Relaxed point defects in MoTe2O7 (P21/c)

Each is one defect in a periodic cell, named by the atoms that it adds and removes. Nearby atoms may have rearranged, and its site needn't be the most stable one. Unless it was free, the lattice is the bulk crystal's, which may come from another functional.

One interstitial K atom (KMo12O84Te24, charge +1), loosely relaxed in r2SCAN:
121
Lattice="4.3199 -8.769 -0.0012 8.6398 8.769 -0.0024 -1.5906 0 15.8354" pbc="T T T"
O 4.505 -0.882 0.813
O 8.691 -0.905 0.796
O 8.595 7.89 0.827
O 4.251 -5.929 0.877
O 4.347 2.858 1.03
O 8.863 2.906 0.963
Mo 4.656 -7.594 1.117
O 10.817 1.04 1.074
O 2.032 1.123 1.112
Mo 4.825 1.212 1.097
O 6.537 1.235 1.093
Mo 9.111 1.206 1.068
Te 5.502 -2.632 1.788
Te 9.727 -2.605 1.762
Te 9.622 6.32 1.873
O 3.695 -3.113 2.214
O 7.969 -3.094 2.31
O 7.903 5.749 2.385
O 4.332 0.904 2.929
O 8.622 0.945 2.911
O 4.241 -7.793 2.97
O 5.848 -4.195 3.017
O 5.806 4.63 3.049
O 10.137 4.713 3.047
O 10.097 -1.357 3.103
O 5.81 -1.424 3.177
O 1.435 -1.259 3.204
Te 3.215 -4.659 3.594
Te 7.583 -4.736 3.597
Te 7.527 4.063 3.622
Te 4.544 -0.315 4.373
Te 8.857 -0.28 4.353
Te 0.153 -0.212 4.47
O 6.333 -5.747 4.879
O 6.269 0.246 4.938
O 10.578 0.305 4.919
O 6.283 3.021 4.865
O 10.59 3.088 4.871
O 7.869 -3.489 5.005
O 3.555 -3.426 4.988
O 1.908 0.28 5.014
O 7.845 5.285 5.035
O 8.429 1.325 5.636
O 4.086 -7.388 5.681
O 4.136 1.3 5.659
Te 2.398 1.802 6.245
Te 6.67 1.775 6.211
Te 10.951 1.846 6.216
O 5.681 -3.292 6.832
Mo 7.389 -3.215 6.84
O 1.423 -3.229 6.864
Mo 3.13 -3.163 6.859
O 3.515 -1.493 6.94
O 7.765 -1.544 6.935
O 5.731 5.533 6.922
Mo 7.437 5.591 6.885
O 7.829 7.263 6.932
O 3.444 -5.288 7.125
O 3.507 3.476 7.131
O 7.774 3.458 7.128
O 3.611 -3.453 8.72
O 7.856 -3.477 8.725
O 7.977 5.294 8.721
O 3.583 -7.257 8.908
O 3.607 1.541 8.918
O 7.874 1.503 8.906
Mo 3.96 -5.581 8.976
O 5.667 -5.511 8.967
Mo 3.978 3.213 9.011
Mo 8.279 3.168 8.976
O 9.986 3.217 8.956
O 5.685 3.296 9.013
Te 0.473 -1.819 9.641
Te 8.982 -1.821 9.59
Te 4.72 -1.777 9.652
O 2.96 -1.283 10.191
O 7.253 -1.296 10.183
O 7.329 7.373 10.192
O 3.517 -5.292 10.817
O 9.488 -0.282 10.795
O 7.866 3.441 10.845
O 0.824 -0.292 10.942
O 5.129 -0.233 10.922
O 3.518 3.478 10.86
O 0.847 -3.08 10.968
O 5.067 -3.012 11.012
O 5.047 5.743 10.969
Te 11.227 0.201 11.378
Te 2.549 0.331 11.47
Te 6.865 0.324 11.464
Te 8.184 4.691 12.226
Te 3.819 -4.088 12.251
Te 3.807 4.727 12.265
O 9.895 1.262 12.595
O 5.624 1.421 12.716
O 5.549 -4.651 12.805
O 1.309 1.352 12.761
O 5.545 4.191 12.835
O 1.245 -4.659 12.855
O 2.859 -0.878 12.903
O 7.125 -0.885 12.91
O 7.094 7.793 12.897
O 3.428 -5.782 13.475
O 3.412 3.117 13.568
O 7.725 3.15 13.591
Te 10.34 2.392 13.975
Te 1.653 2.611 14.098
Te 5.951 2.651 14.081
O 9.229 -1.191 14.72
O 4.933 -0.976 14.734
Mo 6.614 7.57 14.73
O 2.949 -2.827 14.843
O 6.919 -2.835 14.843
O 0.786 -1.219 14.818
Mo 2.497 -1.154 14.767
Mo 6.635 -1.15 14.753
O 7.078 5.919 14.927
O 2.717 -7.94 14.983
O 7.058 0.944 15.042
O 2.747 0.949 15.063
K 0.799 -4.095 15.664

One interstitial K atom (KMo12O84Te24, charge -1), loosely relaxed in r2SCAN:
121
Lattice="4.3199 -8.769 -0.0012 8.6398 8.769 -0.0024 -1.5906 0 15.8354" pbc="T T T"
O 4.851 3.105 0.462
O 8.659 -0.972 0.748
O 4.7 -0.635 0.814
O 6.984 1.322 0.825
O 9.165 2.902 0.849
O 8.659 7.858 0.788
O 1.77 1.545 0.918
Mo 5.242 1.458 0.9
Mo 9.142 1.207 0.983
Mo 4.398 -7.468 1.089
O 3.791 -5.857 1.136
O 10.812 0.792 1.167
Te 9.689 -2.587 1.673
Te 9.594 6.035 1.742
Te 5.609 -2.701 1.93
O 7.858 5.422 2.109
O 7.945 -3.195 2.171
O 3.77 -2.991 2.457
K 2.842 -0.004 2.637
O 4.827 1.487 2.566
O 8.617 0.991 2.854
O 10.158 4.532 2.948
O 4.369 -7.899 2.982
O 5.906 -4.362 3.001
O 5.731 4.63 3.049
O 10.024 -1.409 3.078
O 1.084 -1.662 3.254
O 6.109 -1.628 3.36
Te 7.711 -4.864 3.506
Te 3.236 -4.66 3.61
Te 7.411 3.993 3.631
Te 8.775 -0.22 4.289
Te 0.002 -0.319 4.494
O 6.361 0.466 4.745
O 2.346 2.586 4.673
Te 4.883 -0.845 4.904
O 10.535 0.318 4.857
O 10.575 3.091 4.879
O 7.877 -3.671 4.96
O 6.168 3.111 4.994
O 7.797 5.287 4.96
O 3.453 -3.447 5.085
O 1.791 -0.015 5.124
O 8.46 1.423 5.581
O 4.035 -7.422 5.656
O 4.204 0.92 6.094
Te 2.454 1.559 6.243
Te 6.667 1.75 6.192
Te 10.893 1.811 6.19
Mo 7.464 -3.275 6.802
O 7.767 -1.58 6.786
O 5.682 5.49 6.834
Mo 7.39 5.589 6.844
O 5.77 -3.407 6.863
O 1.18 -3.322 6.855
Mo 2.892 -3.275 6.909
O 7.732 7.28 6.857
O 3.275 -1.616 7.105
O 3.485 3.375 7.146
O 7.764 3.488 7.142
O 3.342 -5.303 7.168
O 7.964 -3.472 8.676
O 7.83 5.37 8.707
O 3.452 -3.513 8.777
O 7.907 1.549 8.94
O 3.432 -7.248 8.961
O 5.557 -5.54 8.997
O 3.522 1.509 9.018
Mo 3.958 3.168 8.989
O 5.672 3.201 9.002
Mo 8.221 3.237 8.995
O 9.929 3.342 9.029
Mo 3.855 -5.58 9.054
Te 4.581 -1.806 9.638
Te 9.007 -1.779 9.612
Te 0.337 -1.679 9.657
O 7.234 -1.293 10.108
O 2.852 -1.283 10.22
O 7.216 7.523 10.228
O 3.469 3.538 10.809
O 7.76 3.567 10.829
O 3.461 -5.302 10.904
O 5.08 -0.276 10.895
O 0.746 -0.176 10.931
O 9.384 -0.225 10.905
O 0.707 -2.959 10.957
O 5.007 -3.031 10.977
O 5.042 5.78 10.98
Te 6.827 0.304 11.374
Te 11.091 0.388 11.483
Te 2.476 0.333 11.568
Te 3.738 4.737 12.248
Te 8.064 4.818 12.226
Te 3.794 -4.064 12.328
O 5.598 1.408 12.672
O 9.8 1.48 12.666
O 5.516 -4.634 12.826
O 1.157 -4.495 12.814
O 7.149 -0.891 12.816
O 1.226 1.39 12.791
O 5.501 4.208 12.808
O 2.703 -0.938 12.952
O 7.074 7.977 12.953
O 3.402 3.105 13.45
O 7.689 3.191 13.485
O 3.292 -5.639 13.599
Te 5.937 2.657 14.002
Te 10.127 2.706 14.043
Te 1.706 2.59 14.167
O 4.988 -0.958 14.638
O 6.958 -2.842 14.728
O 9.2 -1.226 14.746
Mo 6.686 -1.148 14.673
O 7.096 5.963 14.787
Mo 6.591 7.608 14.78
Mo 2.482 -1.1 14.887
O 7.247 0.901 14.935
O 2.79 1.018 14.927
O 2.896 -2.769 14.99
O 0.778 -1.056 15.033
O 2.436 -7.799 15.058

One interstitial K atom (KMo12O84Te24, atomic moments summing to 0.9 μB), loosely relaxed in r2SCAN:
121
Lattice="4.3199 -8.769 -0.0012 8.6398 8.769 -0.0024 -1.5906 0 15.8354" pbc="T T T"
O 4.525 -0.866 0.812
O 8.681 -0.918 0.805
O 4.164 -5.942 0.894
O 8.562 7.914 0.87
O 4.363 2.865 1.019
O 8.849 2.899 0.977
Mo 4.683 -7.605 1.137
O 10.786 1.015 1.095
O 2.068 1.123 1.112
Mo 4.829 1.216 1.101
O 6.542 1.231 1.105
Mo 9.089 1.196 1.081
Te 5.509 -2.614 1.783
Te 9.737 -2.601 1.771
Te 9.591 6.379 1.821
O 3.703 -3.086 2.203
O 7.977 -3.101 2.31
O 7.895 5.755 2.37
O 4.345 0.919 2.936
O 8.606 0.936 2.93
O 4.279 -7.707 3.044
O 5.848 -4.18 3.022
O 5.816 4.622 3.045
O 10.136 4.729 3.022
O 10.101 -1.361 3.117
O 5.825 -1.409 3.173
O 1.422 -1.239 3.185
Te 7.579 -4.736 3.591
Te 3.206 -4.647 3.55
Te 7.552 4.077 3.605
Te 4.554 -0.306 4.379
Te 8.864 -0.283 4.37
Te 0.155 -0.195 4.456
O 6.334 -5.744 4.882
O 10.585 0.306 4.931
O 6.311 3.023 4.862
O 10.605 3.081 4.856
O 7.88 -3.496 5.004
O 3.551 -3.426 4.975
O 6.278 0.247 4.952
O 1.921 0.273 5.024
O 7.851 5.292 5.029
O 4.1 -7.401 5.728
O 4.141 1.304 5.659
O 8.439 1.321 5.655
Te 2.394 1.793 6.238
Te 6.687 1.792 6.221
Te 10.966 1.863 6.22
O 5.69 -3.3 6.825
Mo 3.135 -3.166 6.835
Mo 7.398 -3.221 6.838
O 1.428 -3.227 6.851
O 3.533 -1.499 6.94
O 7.774 -1.549 6.93
O 5.717 5.51 6.907
Mo 7.425 5.57 6.875
O 7.815 7.239 6.957
O 3.449 -5.272 7.121
O 3.512 3.476 7.132
O 7.78 3.459 7.133
O 3.612 -3.454 8.715
O 7.853 -3.48 8.721
O 7.968 5.276 8.721
O 3.588 -7.235 8.882
O 3.596 1.543 8.918
O 7.883 1.51 8.896
Mo 3.964 -5.564 8.985
O 5.672 -5.497 8.976
Mo 3.973 3.216 9.013
Mo 8.288 3.177 9.006
O 9.995 3.233 8.975
O 5.68 3.294 9.02
Te 0.452 -1.836 9.63
Te 8.985 -1.809 9.599
Te 4.713 -1.791 9.653
O 7.309 7.391 10.128
O 2.954 -1.28 10.173
O 7.243 -1.299 10.178
O 3.514 -5.3 10.826
O 9.466 -0.277 10.788
O 0.816 -0.294 10.923
O 5.121 -0.231 10.909
O 7.874 3.44 10.858
O 3.508 3.482 10.858
O 0.822 -3.068 10.98
O 5.047 -3.016 11.022
O 5.044 5.736 10.962
Te 11.221 0.172 11.401
Te 2.542 0.325 11.449
Te 6.856 0.318 11.462
Te 3.796 -4.103 12.272
Te 3.809 4.727 12.267
Te 8.174 4.695 12.27
O 9.897 1.252 12.612
O 5.612 1.41 12.717
O 5.537 -4.654 12.81
O 1.305 1.34 12.76
O 5.542 4.179 12.831
O 7.037 7.681 12.807
O 1.236 -4.656 12.879
O 2.88 -0.875 12.883
O 7.116 -0.897 12.897
O 3.426 -5.787 13.498
O 3.407 3.12 13.564
O 7.716 3.13 13.599
Te 10.351 2.352 14.018
Te 1.65 2.603 14.089
Te 5.945 2.637 14.08
O 9.151 -1.185 14.72
O 4.962 -0.973 14.731
Mo 6.548 7.584 14.718
O 6.916 -2.856 14.844
O 2.98 -2.815 14.843
O 0.824 -1.183 14.807
Mo 6.664 -1.164 14.752
Mo 2.527 -1.142 14.754
O 7.184 5.942 14.909
O 2.724 -7.964 14.962
O 7.045 0.942 15.051
O 2.774 0.954 15.055
K 0.793 -4.109 15.661
